Relaxed structures from a DFT study of an O vacancy in amorphous In-Ga oxide (In:Ga = 3:1)

They can include metastable forms and reference structures, such as a clean host or a free molecule. Learned potentials proposed many of the starting structures, and made any amorphous part.

A periodic cell (Ga18In54O107, charge +2), relaxed in HSE06:
179
Lattice="13.3577 0 0 0 13.3577 0 0 0 13.3577" pbc="T T T"
O 1.994 0.092 0.004
O 8.82 2.331 0.059
In 1.07 8.789 0.117
Ga 11.657 10.442 0.144
In 13.293 4.782 0.274
O 0.128 10.613 0.347
O 8.187 8.83 0.421
O 11.61 6.008 0.547
O 11.634 8.634 0.52
O 6.527 6.035 0.658
O 3.505 2.472 0.845
O 2.816 10.104 0.792
O 11.75 3.181 0.855
Ga 11.371 13.347 0.854
In 10.117 4.482 1.041
O 10.593 11.657 0.981
O 13.067 0.207 1.391
In 1.261 1.766 1.361
In 1.241 12.056 1.419
O 6.608 3.032 1.477
Ga 4.264 9.133 1.466
In 6.36 11.924 1.646
O 4.73 13.141 1.67
O 1.274 4.653 1.835
In 2.703 6.12 1.897
O 1.253 7.739 1.86
In 8.299 1.901 1.986
Ga 4.872 2.997 1.97
O 9.384 6.308 1.961
O 10.305 0.683 2.227
Ga 8.284 9.066 2.19
In 11.384 7.244 2.25
O 5.355 10.25 2.342
O 7.688 0.024 2.465
O 4.455 4.769 2.452
O 4.1 7.627 2.509
In 5.865 6.373 2.677
O 7.921 10.769 2.74
O 2.082 0.337 2.76
O 9.522 3.394 2.761
In 11.473 2.334 2.851
In 9.562 12.118 2.902
O 0.149 2.453 3.156
O 9.802 8.59 3.169
O 0.731 10.985 3.188
O 7.14 7.984 3.273
In 0.842 8.957 3.397
O 12.116 5.496 3.452
In 4.047 0.215 3.595
O 4.599 2.249 3.619
In 0.622 4.451 3.831
O 11.072 11.08 3.801
O 12.378 8.154 3.963
O 2.38 5.84 4.145
In 8.813 6.891 4.076
In 6.206 10.209 4.215
Ga 7.211 0.125 4.322
Ga 12.756 11.579 4.298
O 5.744 12.407 4.256
In 3.826 4.19 4.436
O 7.8 5.172 4.453
O 12.761 13.347 4.484
In 1.217 1.078 4.588
O 7.484 1.924 4.638
O 5.102 6.177 4.741
O 10.796 2.401 4.837
O 2.062 3.139 4.843
In 10.842 9.344 4.928
O 8.686 12.575 4.862
In 9.11 3.588 4.985
In 3.522 7.52 4.975
O 1.864 8.751 5.102
O 4.577 9.361 5.15
O 2.935 0.073 5.376
In 12.112 6.333 5.363
O 10.305 7.374 5.595
O 7.466 10.146 5.849
O 12.715 10.451 5.831
In 11.652 0.935 5.945
O 5.092 3.722 6.035
O 13.2 4.637 5.988
Ga 6.426 2.448 6.066
In 6.481 5.495 6.158
Ga 8.819 11.508 6.324
O 10.326 4.891 6.35
O 0.303 1.521 6.506
O 7.727 7.147 6.592
O 10.057 10.198 6.655
O 5.846 0.887 6.833
O 7.67 3.685 6.763
In 0.788 9.292 6.783
In 1.43 3.265 6.853
In 4.103 10.176 6.933
O 10.49 12.82 6.851
O 0.013 7.325 7.043
Ga 7.215 8.853 7.129
In 3.712 0.415 7.234
O 3.051 7.69 7.326
In 11.768 3.962 7.504
O 2.459 4.962 7.514
In 9.478 6.419 7.515
O 11.199 2 7.742
O 3.077 2.285 7.747
Ga 1.648 6.556 7.722
O 2.198 10.466 7.704
In 11.626 11.196 7.689
O 4.783 11.96 7.731
O 5.516 8.944 7.834
In 4.247 3.973 8.045
O 5.491 5.665 8.015
O 7.95 12.019 7.976
O 13.279 12.527 8.006
Ga 6.83 0.151 8.207
O 8.154 1.432 8.424
In 9.915 0.49 8.59
O 0.152 3.263 8.561
In 13.076 1.163 8.742
O 8.146 9.133 8.651
O 12.848 9.728 8.708
In 4.652 7.365 8.751
O 10.348 7.721 8.832
Ga 1.382 11.739 8.754
In 7.751 3.463 8.945
O 5.72 2.954 9.031
O 11.833 5.387 9.127
In 12.375 7.562 9.119
O 2.709 13.003 9.127
O 8.92 5.142 9.208
Ga 8.634 10.777 9.275
O 10.274 11.575 9.369
O 0.986 6.677 9.472
In 4.531 11.89 9.804
O 11.467 0.421 9.883
O 6.095 13.303 9.909
In 0.359 4.63 10.052
In 8.95 8.097 10.356
O 0.96 11.419 10.53
Ga 12.934 10.219 10.616
O 0.457 1.406 10.684
O 4.195 6.973 10.661
O 5.181 10.144 10.717
In 10.375 4.936 10.793
In 5.469 2.205 10.896
O 10.512 2.847 10.921
O 2.214 4.682 10.89
O 7.646 2.769 11.005
O 12.472 8.491 11.046
O 8.418 10.166 11.007
Ga 10.807 12.603 11.105
In 1.947 0.121 11.212
O 9.012 0.056 11.161
In 2.198 6.753 11.365
O 3.498 1.749 11.479
O 7.28 7.467 11.533
Ga 9.2 1.872 11.696
O 12.421 4.445 11.66
O 10.238 6.951 11.655
O 2.071 8.831 11.672
O 11.607 11.045 11.706
O 3.665 12.209 11.71
In 7.129 12.863 11.727
In 12.372 2.271 11.991
O 5.266 4.127 12.068
In 3.618 10.098 12.109
In 6.768 9.489 12.175
In 5.204 6.429 12.41
O 11.21 0.571 12.506
In 3.028 3.648 12.474
Ga 11.906 7.36 12.493
O 6.027 1.018 12.555
O 8.912 4.906 12.715
O 0.412 6.779 12.659
O 0.926 2.942 13.038
In 7.147 3.741 12.953
O 6.673 11.421 13.04
O 4.99 8.647 13.144
In 4.081 0.526 13.246
O 3.253 5.902 13.184
In 8.419 6.841 13.321

A periodic cell (Ga18In54O107), relaxed in r2SCAN:
179
Lattice="13.3577 0 0 0 13.3577 0 0 0 13.3577" pbc="T T T"
In 8.372 6.738 0.024
O 8.728 2.266 0.111
Ga 11.648 10.37 0.099
In 1.016 8.72 0.154
In 13.313 4.694 0.3
O 0.131 10.585 0.254
O 11.705 8.553 0.507
O 8.245 8.738 0.487
O 11.617 5.919 0.571
O 6.471 5.958 0.714
O 2.802 10.082 0.695
O 11.779 3.073 0.833
Ga 11.402 13.245 0.873
O 3.538 2.418 0.966
In 10.112 4.42 1.03
O 10.641 11.555 1.04
Ga 4.349 9.152 1.236
O 13.14 0.131 1.322
In 1.325 1.696 1.347
In 1.29 11.92 1.408
O 6.516 3.031 1.525
In 6.527 11.937 1.598
O 4.772 13.003 1.612
O 1.365 4.524 1.793
In 2.718 6.102 1.92
O 1.223 7.647 1.86
O 9.361 6.267 1.965
In 8.223 1.933 2.119
O 4.246 7.541 2.107
O 5.545 10.162 2.106
O 10.363 0.638 2.24
Ga 4.821 3.013 2.16
Ga 8.357 9.056 2.234
In 11.36 7.161 2.293
O 7.678 0.032 2.614
O 4.425 4.741 2.738
O 2.13 0.246 2.785
O 9.582 3.407 2.784
In 5.92 6.336 2.777
O 8.022 10.765 2.761
In 11.482 2.305 2.899
In 9.602 12.143 3.01
O 0.196 2.352 3.167
O 9.829 8.527 3.229
O 0.764 10.812 3.194
O 7.104 8.083 3.336
In 4.093 0.001 3.534
O 12.115 5.346 3.451
In 0.969 8.743 3.528
O 4.832 1.979 3.717
In 0.648 4.362 3.809
O 11.084 11.017 3.887
O 12.415 8.041 3.991
O 2.091 5.935 4.08
In 6.247 10.14 4.09
In 8.709 6.949 4.241
O 7.524 5.254 4.287
O 5.769 12.288 4.26
O 7.607 2.143 4.365
Ga 12.81 11.419 4.353
O 12.813 13.208 4.512
Ga 7.189 0.142 4.553
In 1.247 0.98 4.593
In 3.624 4.727 4.758
O 4.275 9.934 4.752
O 10.785 2.325 4.88
O 2.216 3.106 4.854
O 4.912 6.52 4.915
O 8.749 12.654 4.938
In 9.068 3.64 4.987
In 10.882 9.27 5.027
Ga 5.932 2.452 5.167
O 1.9 8.664 5.272
In 12.149 6.238 5.372
O 3.022 13.186 5.433
O 10.325 7.293 5.613
In 3.834 8.098 5.717
O 7.501 10.174 5.758
O 5.149 3.884 5.898
O 12.723 10.323 5.91
In 11.655 0.819 5.963
O 6.201 0.897 6.137
O 0.015 4.571 6.053
O 10.506 4.823 6.218
In 3.863 11.333 6.167
In 6.331 5.62 6.292
O 7.744 7.226 6.375
Ga 8.824 11.508 6.373
O 0.365 1.474 6.459
O 9.999 10.122 6.73
In 1.626 3.156 6.897
O 7.955 4.357 6.91
O 10.517 12.732 6.921
Ga 7.122 8.878 7.003
In 0.869 9.246 6.967
O 13.269 7.237 7.093
O 5.255 8.981 7.107
In 3.475 0.898 7.434
In 11.878 3.816 7.423
In 9.361 6.167 7.41
O 2.244 10.764 7.423
O 2.582 4.94 7.575
O 4.87 12.482 7.577
Ga 1.514 6.429 7.742
O 2.697 7.843 7.651
O 11.196 1.91 7.766
In 11.53 11.096 7.836
Ga 6.663 0.269 7.872
O 7.916 12.223 7.866
O 5.315 6.263 8.055
O 13.222 12.442 8.111
O 8.014 1.599 8.245
In 9.637 0.377 8.59
O 0.287 3.096 8.562
O 10.235 7.606 8.65
O 7.71 8.998 8.712
Ga 1.433 11.741 8.748
In 12.94 1.05 8.827
O 12.869 9.643 8.751
In 7.616 3.581 8.882
In 4.516 8.119 8.873
O 5.479 3.407 9.063
O 11.778 5.178 9.108
In 12.229 7.43 9.12
In 4.11 4.949 9.16
O 2.674 13.069 9.171
O 8.757 5.347 9.423
O 9.973 11.453 9.437
O 0.867 6.489 9.523
Ga 8.326 10.568 9.544
O 5.885 0.36 9.636
In 4.712 11.847 9.587
O 11.29 0.275 9.82
O 4.109 9.873 9.889
In 0.362 4.459 10.072
In 8.778 7.626 10.193
O 6.684 11.12 10.332
O 4.126 6.741 10.493
O 1.108 11.27 10.54
In 5.439 2.172 10.74
O 2.424 4.538 10.653
Ga 13.017 10.111 10.655
O 0.369 1.26 10.763
In 10.357 4.798 10.813
O 7.602 2.8 10.945
O 10.479 2.738 10.997
O 12.467 8.384 11.036
O 8.914 0.068 11.077
O 8.77 9.534 11.078
Ga 10.669 12.482 11.076
In 2.016 0.083 11.213
In 2.131 6.668 11.35
O 3.486 1.738 11.503
In 6.967 12.825 11.501
O 10.291 6.775 11.597
O 7.138 7.288 11.623
O 3.936 12.167 11.609
Ga 9.084 1.82 11.721
O 12.46 4.304 11.678
O 1.956 8.715 11.676
O 11.636 10.985 11.659
In 3.438 10.128 11.876
O 5.213 4.13 12.017
In 12.312 2.145 12.087
In 7.037 9.519 12.241
In 5.225 6.459 12.386
O 11.135 0.425 12.517
O 6.059 1.047 12.478
In 3.079 3.625 12.522
Ga 11.886 7.256 12.476
O 8.867 4.815 12.73
O 0.401 6.632 12.65
O 5.012 8.83 12.803
O 1.019 2.886 13.002
In 7.06 3.663 12.963
O 3.227 5.827 13.121
O 7.039 11.461 13.056
In 4.173 0.507 13.23
O 2.102 13.336 13.351

A periodic cell (Ga18In54O107), relaxed in HSE06:
179
Lattice="13.3577 0 0 0 13.3577 0 0 0 13.3577" pbc="T T T"
O 8.71 2.19 0.09
In 1.024 8.738 0.137
Ga 11.63 10.351 0.08
In 8.267 6.704 0.158
O 0.109 10.57 0.238
In 13.314 4.688 0.282
O 11.67 8.541 0.493
O 8.24 8.716 0.542
O 11.634 5.916 0.592
O 2.783 10.161 0.682
O 11.782 3.079 0.814
O 6.352 6.111 0.811
Ga 11.419 13.222 0.851
O 3.567 2.432 0.954
In 10.134 4.443 1.044
O 10.642 11.546 1.02
Ga 4.318 9.235 1.236
O 13.164 0.102 1.287
In 1.327 1.666 1.33
In 1.3 11.895 1.37
O 6.537 3.05 1.505
In 6.534 11.943 1.611
O 4.791 13.018 1.596
O 1.334 4.564 1.787
O 1.186 7.686 1.847
In 2.661 6.134 1.905
O 9.383 6.262 2.011
In 8.229 1.942 2.104
Ga 4.843 3.069 2.133
O 4.103 7.653 2.141
O 5.54 10.179 2.148
O 10.414 0.611 2.233
In 11.368 7.167 2.298
Ga 8.346 9.062 2.284
O 7.716 0.04 2.582
O 4.418 4.79 2.716
O 2.146 0.262 2.762
O 9.611 3.376 2.75
In 5.762 6.514 2.79
O 8.02 10.775 2.779
In 11.492 2.285 2.877
In 9.617 12.142 2.995
O 0.201 2.357 3.138
O 0.768 10.809 3.173
O 9.818 8.516 3.254
O 7.101 8.078 3.381
In 4.109 0.052 3.507
O 12.127 5.359 3.473
In 0.965 8.75 3.531
O 4.845 2.023 3.687
In 0.647 4.369 3.8
O 11.088 11.001 3.858
O 12.417 8.044 3.984
O 2.097 5.93 4.063
In 6.239 10.21 4.129
In 8.721 6.925 4.249
O 5.792 12.345 4.204
Ga 12.807 11.415 4.324
O 7.623 2.139 4.36
O 7.681 5.18 4.42
Ga 7.219 0.169 4.531
O 12.829 13.197 4.505
In 1.246 0.985 4.556
In 3.634 4.73 4.718
O 2.215 3.138 4.844
O 4.292 9.97 4.817
O 10.8 2.317 4.859
O 4.926 6.541 4.905
O 8.755 12.643 4.91
In 9.112 3.64 4.974
In 10.887 9.264 5.016
Ga 5.944 2.466 5.144
O 1.915 8.674 5.264
In 12.137 6.232 5.383
O 3.017 13.212 5.388
O 10.34 7.29 5.621
In 3.847 8.118 5.734
O 7.475 10.185 5.791
In 11.69 0.828 5.949
O 5.166 3.912 5.851
O 12.723 10.32 5.883
O 6.202 0.919 6.122
O 0.011 4.58 6.056
O 10.506 4.812 6.247
In 3.758 11.375 6.161
In 6.353 5.616 6.307
O 0.375 1.496 6.399
O 7.753 7.225 6.385
Ga 8.807 11.511 6.352
O 9.999 10.142 6.692
In 1.62 3.157 6.876
In 0.842 9.237 6.943
O 10.542 12.745 6.89
O 7.951 4.398 7.018
Ga 7.135 8.864 7.025
O 13.277 7.241 7.109
O 5.277 8.917 7.127
In 3.455 0.905 7.447
In 11.899 3.808 7.414
In 9.348 6.152 7.421
O 2.179 10.769 7.415
O 2.541 4.923 7.628
O 2.702 7.838 7.644
O 4.809 12.481 7.558
O 11.219 1.911 7.746
Ga 1.515 6.438 7.762
In 11.511 11.101 7.81
O 7.936 12.31 7.804
Ga 6.675 0.324 7.852
O 5.286 6.236 8.046
O 13.185 12.461 8.13
O 8.021 1.635 8.261
In 9.619 0.373 8.518
O 0.3 3.057 8.561
O 10.231 7.551 8.682
O 7.741 8.959 8.73
O 12.822 9.648 8.728
Ga 1.395 11.749 8.753
In 12.898 1.047 8.864
In 7.612 3.599 8.929
In 4.507 8.092 8.876
O 5.477 3.421 9.11
O 11.818 5.152 9.092
In 12.225 7.423 9.13
In 4.097 4.939 9.158
O 2.628 13.079 9.162
O 9.955 11.417 9.424
O 8.772 5.341 9.493
O 0.869 6.484 9.54
O 5.872 0.356 9.595
Ga 8.354 10.49 9.6
In 4.745 11.828 9.554
O 11.216 0.288 9.797
O 4.139 9.863 9.87
In 0.399 4.442 10.044
In 8.786 7.547 10.252
O 6.719 11.133 10.303
O 4.131 6.721 10.499
O 1.081 11.241 10.523
Ga 12.969 10.121 10.623
In 5.43 2.134 10.718
O 2.436 4.532 10.669
O 0.342 1.222 10.785
In 10.429 4.778 10.77
O 7.614 2.753 10.941
O 10.494 2.748 11.044
O 12.493 8.387 11.032
O 8.906 0.025 11.12
O 8.751 9.458 11.124
Ga 10.645 12.479 11.058
In 2.029 0.095 11.197
In 2.135 6.653 11.361
O 3.491 1.744 11.501
In 6.969 12.792 11.509
O 10.367 6.706 11.56
O 11.604 10.982 11.642
O 3.939 12.164 11.558
Ga 9.117 1.776 11.714
O 12.517 4.277 11.654
O 7.129 7.25 11.69
O 2.032 8.682 11.72
In 3.465 10.134 11.848
In 12.326 2.145 12.11
O 5.242 4.131 12.059
In 7.045 9.48 12.308
O 6.043 1.019 12.44
In 5.22 6.402 12.386
O 11.153 0.421 12.502
In 3.091 3.62 12.53
Ga 11.9 7.248 12.477
O 0.405 6.635 12.65
O 8.799 4.822 12.839
O 5.008 8.899 12.829
In 7.086 3.557 12.921
O 1.04 2.878 13.022
O 3.224 5.813 13.125
O 7.011 11.438 13.066
In 4.173 0.511 13.226
O 2.122 13.326 13.326

A periodic cell (Ga18In54O107), relaxed in r2SCAN:
179
Lattice="13.3577 0 0 0 13.3577 0 0 0 13.3577" pbc="T T T"
O 8.742 2.269 0.042
O 2.12 13.33 0
In 8.329 6.733 0.063
Ga 11.648 10.364 0.067
In 0.994 8.719 0.15
O 0.125 10.592 0.233
In 13.302 4.687 0.309
O 11.699 8.552 0.493
O 8.222 8.734 0.502
O 11.609 5.924 0.573
O 6.433 5.976 0.748
O 2.787 10.1 0.711
O 11.757 3.081 0.841
Ga 11.43 13.254 0.84
O 3.554 2.417 0.989
O 10.645 11.565 0.996
In 10.109 4.441 1.055
O 13.158 0.118 1.316
Ga 4.331 9.173 1.258
In 1.332 1.691 1.364
In 1.306 11.903 1.405
O 6.537 3.007 1.542
In 6.532 11.905 1.534
O 4.801 13.001 1.645
O 1.349 4.513 1.81
O 1.179 7.634 1.847
In 2.689 6.101 1.913
In 8.278 1.9 2.004
O 9.358 6.269 1.992
O 4.192 7.571 2.13
O 5.528 10.184 2.141
O 10.377 0.634 2.206
Ga 4.837 3.022 2.189
In 11.37 7.169 2.292
Ga 8.341 9.047 2.252
O 7.722 0.018 2.494
O 4.41 4.752 2.739
O 8.019 10.774 2.748
O 2.141 0.248 2.796
O 9.522 3.376 2.785
In 5.866 6.379 2.792
In 11.468 2.315 2.9
In 9.68 12.082 2.939
O 0.181 2.347 3.169
O 9.825 8.529 3.23
O 0.79 10.789 3.184
O 12.089 5.327 3.433
O 7.099 8.081 3.353
In 0.982 8.712 3.533
In 4.102 0.007 3.56
O 4.827 1.985 3.747
In 0.636 4.355 3.84
O 11.14 10.961 3.83
O 12.421 8.027 3.998
O 2.063 5.978 4.072
In 6.263 10.201 4.117
In 8.715 6.919 4.222
Ga 7.318 0.129 4.349
O 7.556 5.209 4.32
Ga 12.843 11.398 4.347
O 5.835 12.404 4.363
O 12.817 13.187 4.5
In 1.238 0.987 4.595
O 7.527 1.997 4.596
O 4.294 9.984 4.746
In 3.588 4.767 4.76
O 10.731 2.302 4.863
O 2.206 3.124 4.862
O 4.917 6.556 4.89
O 8.829 12.631 4.851
In 9.027 3.617 5.02
In 10.886 9.261 5.032
Ga 5.832 2.427 5.273
O 1.924 8.747 5.272
In 12.134 6.229 5.361
O 3.025 13.176 5.438
O 10.321 7.284 5.606
In 3.84 8.125 5.699
O 7.511 10.199 5.771
In 11.651 0.817 5.938
O 5.12 3.963 5.873
O 12.722 10.32 5.912
O 0.029 4.623 6.039
O 10.499 4.8 6.215
In 3.811 11.304 6.208
In 6.329 5.644 6.285
Ga 8.838 11.543 6.348
O 0.305 1.528 6.411
O 7.749 7.237 6.359
O 5.657 1.216 6.619
O 9.995 10.137 6.715
O 7.942 4.377 6.93
O 10.524 12.729 6.898
In 1.762 3.033 6.968
Ga 7.131 8.883 7
In 0.856 9.237 6.982
O 13.264 7.254 7.093
O 5.261 8.971 7.098
In 3.613 0.897 7.377
In 11.928 3.801 7.377
In 9.367 6.16 7.395
O 2.224 10.739 7.469
O 2.576 4.928 7.574
O 2.7 7.817 7.625
O 4.863 12.373 7.605
O 11.192 1.913 7.748
Ga 1.498 6.407 7.714
In 11.533 11.104 7.827
O 7.924 12.359 7.769
Ga 6.651 0.35 7.931
O 5.331 6.258 8.069
O 13.236 12.455 8.096
O 8.021 1.655 8.262
In 9.63 0.4 8.546
O 0.304 3.086 8.546
O 10.234 7.594 8.643
O 7.713 8.965 8.715
In 12.932 1.056 8.814
O 12.845 9.649 8.753
Ga 1.445 11.776 8.761
In 7.577 3.619 8.889
In 4.511 8.103 8.863
O 5.45 3.414 9.098
O 11.791 5.163 9.085
In 12.226 7.426 9.121
In 4.089 4.954 9.154
O 2.712 13.072 9.195
O 8.749 5.363 9.437
O 9.944 11.437 9.417
O 0.868 6.484 9.51
Ga 8.36 10.491 9.586
In 4.71 11.813 9.597
O 5.874 0.349 9.676
O 11.28 0.247 9.776
O 4.131 9.835 9.917
In 0.365 4.452 10.054
In 8.769 7.557 10.193
O 6.719 11.098 10.312
O 4.114 6.732 10.498
O 1.108 11.273 10.543
Ga 13.014 10.117 10.642
O 2.416 4.528 10.668
O 0.368 1.25 10.754
In 5.429 2.173 10.765
In 10.389 4.786 10.779
O 7.583 2.82 10.941
O 10.486 2.731 10.955
O 12.483 8.387 11.039
O 8.91 0.069 11.056
O 8.786 9.458 11.1
Ga 10.657 12.484 11.051
In 2.031 0.091 11.216
In 2.117 6.661 11.344
O 3.488 1.739 11.534
In 6.964 12.815 11.477
O 10.321 6.743 11.565
O 7.114 7.264 11.64
O 11.618 10.983 11.633
O 3.969 12.149 11.633
Ga 9.072 1.831 11.654
O 12.469 4.289 11.673
O 1.963 8.704 11.694
In 3.435 10.122 11.888
In 12.321 2.146 12.072
O 5.207 4.129 12.051
In 7.025 9.483 12.226
In 5.201 6.446 12.395
O 11.155 0.423 12.486
O 6.071 1.03 12.496
In 3.069 3.624 12.543
Ga 11.887 7.248 12.466
O 0.393 6.617 12.646
O 8.848 4.83 12.767
O 5.005 8.838 12.835
O 1.013 2.874 13.018
In 7.057 3.665 12.969
O 7.07 11.433 13.016
O 3.21 5.822 13.13
In 4.183 0.506 13.257

A periodic cell (Ga18In54O107), relaxed in HSE06:
179
Lattice="13.3577 0 0 0 13.3577 0 0 0 13.3577" pbc="T T T"
O 8.73 2.205 0.007
Ga 11.628 10.343 0.05
In 1.004 8.737 0.136
In 8.228 6.708 0.193
O 0.1 10.575 0.226
In 13.301 4.68 0.291
O 11.662 8.539 0.478
O 11.623 5.92 0.588
O 8.218 8.719 0.555
O 2.772 10.17 0.698
O 11.756 3.084 0.817
O 6.317 6.117 0.831
Ga 11.444 13.23 0.817
O 3.588 2.428 0.984
O 10.645 11.555 0.981
In 10.128 4.465 1.071
O 13.174 0.092 1.292
In 1.33 1.665 1.347
Ga 4.304 9.251 1.261
In 1.31 11.883 1.373
O 6.564 3.011 1.526
In 6.54 11.907 1.537
O 4.818 13.008 1.632
O 1.316 4.553 1.804
O 1.149 7.674 1.839
In 2.636 6.13 1.899
In 8.304 1.899 1.968
O 9.377 6.268 2.038
O 10.411 0.609 2.192
Ga 4.867 3.067 2.173
O 4.063 7.672 2.157
O 5.521 10.206 2.185
In 11.376 7.175 2.295
Ga 8.325 9.055 2.301
O 7.741 0.033 2.468
O 4.409 4.791 2.719
O 2.156 0.271 2.773
O 9.554 3.344 2.752
In 5.721 6.54 2.801
O 8.014 10.79 2.757
In 11.477 2.294 2.877
In 9.698 12.072 2.922
O 0.182 2.356 3.138
O 0.8 10.787 3.17
O 9.812 8.524 3.254
O 12.095 5.343 3.441
O 7.097 8.071 3.387
In 4.118 0.057 3.533
In 0.981 8.72 3.539
O 4.852 2.02 3.731
In 0.634 4.365 3.832
O 11.149 10.944 3.803
O 12.422 8.03 3.992
O 2.074 5.971 4.051
In 8.723 6.893 4.224
In 6.245 10.278 4.159
Ga 7.353 0.147 4.322
Ga 12.843 11.391 4.322
O 5.849 12.456 4.331
O 7.694 5.141 4.433
O 12.838 13.174 4.497
In 1.237 1 4.556
O 7.542 1.991 4.644
In 3.599 4.763 4.717
O 10.745 2.285 4.842
O 4.3 10.005 4.805
O 8.84 12.612 4.815
O 2.207 3.153 4.854
O 4.92 6.573 4.891
In 9.072 3.604 5.029
In 10.887 9.256 5.019
Ga 5.84 2.432 5.278
O 1.929 8.74 5.273
In 12.119 6.225 5.36
O 3.018 13.201 5.388
O 10.332 7.278 5.609
In 3.849 8.139 5.725
O 5.135 3.987 5.832
O 7.486 10.211 5.799
In 11.689 0.82 5.925
O 12.717 10.316 5.888
O 0.02 4.647 6.016
O 10.502 4.781 6.246
In 3.69 11.338 6.187
O 0.308 1.571 6.339
In 6.346 5.639 6.298
Ga 8.825 11.55 6.324
O 7.756 7.232 6.362
O 5.64 1.249 6.649
O 9.995 10.158 6.676
O 10.543 12.741 6.866
In 1.788 3.006 6.958
O 7.937 4.417 7.025
Ga 7.143 8.868 7.015
In 0.823 9.227 6.961
O 13.275 7.257 7.118
O 5.284 8.909 7.117
In 11.97 3.788 7.35
In 3.605 0.889 7.38
In 9.357 6.147 7.399
O 2.149 10.742 7.457
O 2.533 4.903 7.637
O 2.713 7.807 7.625
O 4.767 12.364 7.582
O 11.222 1.913 7.728
Ga 1.505 6.415 7.739
O 7.938 12.456 7.695
In 11.512 11.11 7.803
Ga 6.683 0.432 7.935
O 5.311 6.23 8.07
O 13.2 12.478 8.108
O 8.046 1.703 8.3
In 9.634 0.417 8.475
O 0.325 3.044 8.539
O 10.237 7.534 8.672
O 7.748 8.929 8.724
O 12.794 9.654 8.73
Ga 1.404 11.782 8.768
In 12.901 1.054 8.855
In 7.57 3.653 8.939
In 4.51 8.077 8.868
O 5.45 3.427 9.147
O 11.848 5.134 9.054
In 12.228 7.415 9.128
In 4.078 4.945 9.158
O 2.66 13.08 9.195
O 9.926 11.41 9.4
O 8.771 5.352 9.498
O 0.876 6.476 9.532
O 5.866 0.343 9.645
Ga 8.376 10.432 9.621
In 4.73 11.794 9.562
O 11.219 0.261 9.761
O 4.156 9.823 9.9
In 0.415 4.427 10.024
In 8.787 7.497 10.248
O 6.742 11.111 10.275
O 4.12 6.714 10.508
O 1.071 11.243 10.527
Ga 12.963 10.123 10.612
O 2.433 4.521 10.688
In 10.477 4.765 10.707
O 0.348 1.225 10.778
In 5.418 2.139 10.752
O 7.583 2.786 10.94
O 10.498 2.74 10.985
O 12.506 8.386 11.032
Ga 10.63 12.479 11.032
O 8.899 0.034 11.092
O 8.766 9.402 11.133
In 2.044 0.105 11.205
In 2.121 6.647 11.358
O 3.493 1.746 11.538
O 10.397 6.673 11.523
In 6.959 12.786 11.473
Ga 9.09 1.8 11.627
O 12.528 4.261 11.641
O 11.581 10.975 11.619
O 3.968 12.144 11.584
O 7.109 7.238 11.702
O 2.035 8.673 11.739
In 3.464 10.126 11.863
In 12.325 2.145 12.091
O 5.231 4.131 12.092
In 7.036 9.448 12.286
In 5.197 6.396 12.393
O 11.177 0.412 12.47
O 6.053 1.001 12.463
Ga 11.9 7.237 12.466
In 3.082 3.621 12.56
O 0.397 6.62 12.649
In 7.077 3.576 12.935
O 8.772 4.84 12.888
O 5.006 8.908 12.862
O 1.035 2.871 13.04
O 7.039 11.415 13.017
O 3.208 5.811 13.137
In 4.182 0.513 13.259
O 2.136 13.322 13.337
